Relaxed structures from a DFT study of a free-standing (-111) film of 5 cation layers cut from monoclinic (P21/c) HfO2; with 2 × (O replaced by 2 F) on each face per 44 Å² cell

They can include metastable forms, forms that only their symmetry keeps from distorting, and reference structures, such as a clean host or a free molecule. Many lattices were held, and may come from another functional. Learned potentials proposed many of the starting structures, and made any amorphous part.

A film (8 F, 20 Hf and 36 O atoms), relaxed in r2SCAN+rVV10:
64
Lattice="6.6928 0 0 3.2212 6.5086 0 0 0 31.1" pbc="T T F"
F 3.888 4.865 6.986
F 1.918 1.011 7.374
F 8.315 4.155 8.057
O 5.536 3.461 8.565
F 6.647 0.104 8.747
Hf 3.631 4.402 8.808
O 3.381 2.44 9.229
O 7.191 6.483 9.15
Hf 2.074 0.906 9.262
Hf 5.269 1.592 9.292
Hf 7.004 4.482 9.586
O 7.286 2.231 9.962
O 5.047 5.447 10.057
O 8.937 4.694 10.434
O 5.129 1.773 11.223
O 2.347 1.106 11.57
O 6.782 4.215 11.691
Hf 7.084 2.015 12.068
O 0.18 0.008 12.28
Hf 5.314 5.626 12.314
Hf 8.791 4.948 12.432
O 4.013 4.038 12.493
Hf 3.812 2.032 12.781
O 7.301 6.334 13.072
O 1.853 2.968 13.263
O 5.757 2.218 13.632
O 5.144 5.924 14.318
O 9.046 5.189 14.69
O 3.596 1.788 14.884
Hf 7.077 6.096 15.202
O 6.88 4.087 15.427
Hf 2.11 3.205 15.471
Hf 5.587 2.504 15.63
O 0.817 1.622 15.674
Hf 3.842 6.122 15.899
O 4.102 3.921 16.217
O 5.344 0.521 16.411
O 5.774 6.294 16.783
O 1.94 3.491 17.469
O 5.844 2.741 17.838
O 3.618 5.884 18.029
Hf 3.884 3.677 18.32
O 3.684 1.671 18.609
Hf 5.599 0.76 18.669
Hf 2.383 0.083 18.787
O 7.517 5.7 18.82
Hf 7.305 3.694 19.033
O 0.915 1.493 19.41
O 5.349 4.603 19.531
O 2.567 3.937 19.878
O 5.453 1.013 20.667
O 2.649 0.261 21.044
O 7.103 3.477 21.139
Hf 0.692 1.226 21.515
Hf 2.427 4.117 21.809
Hf 5.623 4.802 21.838
O 4.315 3.268 21.869
O 3.727 5.734 21.954
Hf 4.065 1.306 22.292
F 7.742 5.605 22.353
O 2.16 2.248 22.537
F 6.073 1.554 23.044
F 5.784 4.686 23.725
F 3.806 0.842 24.114

A film (8 F, 20 Hf and 36 O atoms), relaxed in r2SCAN+rVV10:
64
Lattice="6.6928 0 0 3.2212 6.5086 0 0 0 30.9" pbc="T T F"
F 5.763 1.089 7.016
F 4.746 6.046 7.61
F 8.481 4.47 7.818
O 5.496 3.579 8.322
O 3.3 2.359 8.638
Hf 3.662 4.438 8.748
Hf 5.258 1.576 8.807
O 7.174 6.445 9.113
Hf 2.076 0.803 9.178
F 9.81 6.492 9.224
Hf 7.027 4.42 9.406
O 7.299 2.265 9.598
O 5.098 5.305 10.04
O 2.342 4.355 10.307
O 5.1 1.909 10.911
O 2.317 1.088 11.257
O 6.839 4.187 11.511
Hf 7.023 1.989 11.785
O 3.387 6.473 12.013
Hf 5.318 5.584 12.138
Hf 8.802 4.899 12.277
Hf 3.838 2.001 12.506
O 4.044 4.03 12.473
O 7.285 6.326 12.831
O 1.852 2.886 13.025
O 5.77 2.114 13.392
O 5.126 6.018 14.118
O 9.026 5.188 14.462
O 3.607 1.783 14.659
Hf 7.058 6.109 14.988
O 6.856 4.079 15.105
Hf 2.103 3.184 15.221
Hf 5.574 2.506 15.389
O 7.498 1.633 15.515
Hf 3.823 6.124 15.686
O 4.089 3.93 15.975
O 5.331 0.516 16.189
O 5.768 6.251 16.574
O 1.916 3.548 17.216
O 5.824 2.763 17.594
O 3.601 5.899 17.815
Hf 3.866 3.695 18.079
O 3.658 1.685 18.345
Hf 5.579 0.782 18.437
Hf 2.364 0.098 18.569
O 7.504 5.724 18.627
Hf 7.289 3.711 18.792
O 0.895 1.518 19.172
O 5.332 4.612 19.3
O 2.552 3.927 19.642
O 5.428 1.063 20.431
O 2.628 0.289 20.808
O 7.085 3.501 20.907
Hf 0.669 1.256 21.28
Hf 2.407 4.138 21.571
Hf 5.604 4.827 21.598
O 4.296 3.296 21.657
O 3.703 5.759 21.694
Hf 4.045 1.332 22.063
F 7.726 5.633 22.108
O 2.139 2.271 22.306
F 6.055 1.571 22.814
F 5.762 4.742 23.487
F 3.793 0.866 23.884

A film (8 F, 20 Hf and 36 O atoms), relaxed in r2SCAN+rVV10:
64
Lattice="6.6928 0 0 3.2212 6.5086 0 0 0 30.6" pbc="T T F"
F 5.777 1.076 7.001
F 4.77 6.035 7.595
F 8.5 4.456 7.802
O 5.517 3.566 8.304
O 3.321 2.345 8.618
Hf 3.683 4.424 8.73
Hf 5.279 1.563 8.794
O 7.196 6.433 9.106
Hf 2.096 0.794 9.162
F 9.829 6.476 9.205
Hf 7.049 4.405 9.389
O 7.317 2.25 9.581
O 5.119 5.292 10.022
O 2.366 4.335 10.291
O 5.119 1.908 10.9
O 2.336 1.082 11.242
O 6.86 4.172 11.494
Hf 7.041 1.977 11.778
O 3.403 6.458 11.978
Hf 5.339 5.574 12.112
Hf 8.821 4.887 12.258
Hf 3.858 1.992 12.495
O 4.068 4.022 12.471
O 7.304 6.318 12.8
O 1.874 2.875 13.017
O 5.794 2.083 13.391
O 5.138 6.058 14.08
O 9.042 5.194 14.437
O 3.624 1.781 14.648
O 6.873 4.074 15.03
Hf 7.081 6.112 14.953
Hf 2.12 3.186 15.213
Hf 5.584 2.534 15.387
O 0.831 1.645 15.57
Hf 3.844 6.116 15.648
O 4.08 3.937 15.952
O 5.355 0.525 16.164
O 5.787 6.169 16.521
O 1.91 3.637 17.209
O 5.83 2.844 17.583
O 3.621 5.91 17.8
O 3.636 1.697 18.13
Hf 3.846 3.727 18.106
Hf 5.576 0.833 18.343
Hf 2.365 0.145 18.488
O 7.522 5.77 18.623
Hf 7.356 3.743 18.823
O 0.844 1.547 19.107
O 5.368 4.637 19.359
O 2.585 3.812 19.701
O 5.339 1.385 20.31
O 2.585 0.428 20.578
O 7.08 3.47 21.02
Hf 0.656 1.315 21.211
Hf 5.608 4.926 21.438
F 7.79 5.753 21.395
O 3.729 5.795 21.495
Hf 2.425 4.157 21.806
Hf 4.021 1.296 21.871
O 4.383 3.375 21.983
O 2.188 2.154 22.296
F 5.897 1.263 22.799
F 6.156 6.193 23.006
F 8.617 4.643 23.599
